Relaxed crystal structures

Cs2TlLuF6 (P21/c), relaxed in r2SCAN:
{"group": "P2_1/n", "cell": {"a": 6.764, "b": 6.744, "c": 9.55, "beta": 89.74}, "sites": [["Lu", "2a", 0, 0, 0], ["Tl", "2d", 0, 0, 0.5], ["Cs", "4e", 0.5031, 0.9795, 0.2501], ["F", "4e", 0.056, 0.0162, 0.2193], ["F", "4e", 0.7519, 0.1915, 0.0268], ["F", "4e", 0.1877, 0.2502, 0.9672]]}

Cs2MgHgF6 (Fm-3m), relaxed in r2SCAN:
{"group": "Fm-3m", "cell": {"a": 8.729}, "sites": [["Cs", "8c", 0.25, 0.25, 0.25], ["Mg", "4a", 0, 0, 0], ["Hg", "4b", 0.5, 0.5, 0.5], ["F", "24e", 0.2323, 0, 0]]}
